Relaxed crystal structures

Sc2HfN3 (P63/mmc), relaxed in r2SCAN:
{"group": "P6_3/mmc", "cell": {"a": 3.16, "c": 15.851}, "sites": [["Hf", "2b", 0, 0, 0.25], ["Sc", "4f", "1/3", "2/3", 0.0816], ["N", "2a", 0, 0, 0], ["N", "4f", "1/3", "2/3", 0.6643]]}

Sc2HfN3 (P-3m1), relaxed in r2SCAN:
{"group": "P-3m1", "cell": {"a": 3.186, "c": 15.626}, "sites": [["Hf", "2d", "1/3", "2/3", 0.0844], ["Sc", "2c", 0, 0, 0.2538], ["Sc", "2d", "1/3", "2/3", 0.5821], ["N", "1a", 0, 0, 0], ["N", "2d", "1/3", "2/3", 0.835], ["N", "2d", "1/3", "2/3", 0.3327], ["N", "1b", 0, 0, 0.5]]}

Sc2HfN3 (P-3m1), relaxed in r2SCAN:
{"group": "P-3m1", "cell": {"a": 3.176, "c": 31.419}, "sites": [["Sc", "1a", 0, 0, 0], ["N", "2d", "1/3", "2/3", 0.0426], ["Hf", "2d", "1/3", "2/3", 0.9168], ["N", "2c", 0, 0, 0.123], ["Sc", "2d", "1/3", "2/3", 0.1683], ["N", "2d", "1/3", "2/3", 0.7934], ["Hf", "2c", 0, 0, 0.2505], ["N", "2d", "1/3", "2/3", 0.7068], ["Sc", "2d", "1/3", "2/3", 0.335], ["N", "2c", 0, 0, 0.3759], ["Sc", "2d", "1/3", "2/3", 0.5826], ["N", "2d", "1/3", "2/3", 0.4586], ["Sc", "1b", 0, 0, 0.5]]}

Sc2HfN3 (P-3m1), relaxed in r2SCAN:
{"group": "P-3m1", "cell": {"a": 3.178, "c": 47.043}, "sites": [["Sc", "1a", 0, 0, 0], ["N", "2d", "1/3", "2/3", 0.0283], ["Hf", "2d", "1/3", "2/3", 0.9446], ["N", "2c", 0, 0, 0.0825], ["Sc", "2d", "1/3", "2/3", 0.1115], ["N", "2d", "1/3", "2/3", 0.8614], ["Sc", "2c", 0, 0, 0.1655], ["N", "2d", "1/3", "2/3", 0.1947], ["Hf", "2d", "1/3", "2/3", 0.7783], ["N", "2c", 0, 0, 0.2483], ["Sc", "2d", "1/3", "2/3", 0.2784], ["N", "2d", "1/3", "2/3", 0.6959], ["Hf", "2c", 0, 0, 0.3334], ["N", "2d", "1/3", "2/3", 0.638], ["Sc", "2d", "1/3", "2/3", 0.3899], ["N", "2c", 0, 0, 0.4171], ["Sc", "2d", "1/3", "2/3", 0.5551], ["N", "2d", "1/3", "2/3", 0.4724], ["Sc", "1b", 0, 0, 0.5]]}

Y2HfN3 (P-3m1), relaxed in r2SCAN:
{"group": "P-3m1", "cell": {"a": 3.343, "c": 49.991}, "sites": [["Y", "1a", 0, 0, 0], ["N", "2d", "1/3", "2/3", 0.0299], ["Hf", "2d", "1/3", "2/3", 0.9458], ["N", "2c", 0, 0, 0.0787], ["Y", "2d", "1/3", "2/3", 0.1092], ["N", "2d", "1/3", "2/3", 0.8626], ["Y", "2c", 0, 0, 0.1654], ["N", "2d", "1/3", "2/3", 0.1962], ["Hf", "2d", "1/3", "2/3", 0.7794], ["N", "2c", 0, 0, 0.2446], ["Y", "2d", "1/3", "2/3", 0.2762], ["N", "2d", "1/3", "2/3", 0.6968], ["Hf", "2c", 0, 0, 0.33], ["N", "2d", "1/3", "2/3", 0.6437], ["Y", "2d", "1/3", "2/3", 0.3853], ["N", "2c", 0, 0, 0.4137], ["Y", "2d", "1/3", "2/3", 0.5574], ["N", "2d", "1/3", "2/3", 0.4712], ["Y", "1b", 0, 0, 0.5]]}

Y2HfN3 (R-3m), relaxed in r2SCAN:
{"group": "R-3m", "cell": {"a": 3.343, "c": 174.91}, "sites": [["Hf", "3a", 0, 0, 0], ["N", "6c", 0, 0, 0.6736], ["Y", "6c", 0, 0, 0.349], ["N", "6c", 0, 0, 0.0237], ["Y", "6c", 0, 0, 0.6984], ["N", "6c", 0, 0, 0.3739], ["Hf", "6c", 0, 0, 0.0475], ["N", "6c", 0, 0, 0.7211], ["Y", "6c", 0, 0, 0.3965], ["N", "6c", 0, 0, 0.0712], ["Y", "6c", 0, 0, 0.7459], ["N", "6c", 0, 0, 0.4214], ["Hf", "6c", 0, 0, 0.095], ["N", "6c", 0, 0, 0.7686], ["Y", "6c", 0, 0, 0.4442], ["N", "6c", 0, 0, 0.1186], ["Hf", "6c", 0, 0, 0.7929], ["N", "6c", 0, 0, 0.1338], ["Y", "6c", 0, 0, 0.4754], ["N", "6c", 0, 0, 0.8169], ["Y", "6c", 0, 0, 0.1585], ["N", "3b", 0, 0, 0.5]]}

Y2HfN3 (Fddd), relaxed in r2SCAN:
{"group": "Fddd", "origin": 2, "cell": {"a": 6.734, "b": 9.506, "c": 20.099}, "sites": [["Hf", "16g", 0.125, 0.125, 0.7085], ["Y", "16g", 0.125, 0.125, 0.0421], ["Y", "16g", 0.125, 0.125, 0.8755], ["N", "16e", 0.8549, 0.125, 0.125], ["N", "32h", 0.6343, 0.3655, 0.038]]}
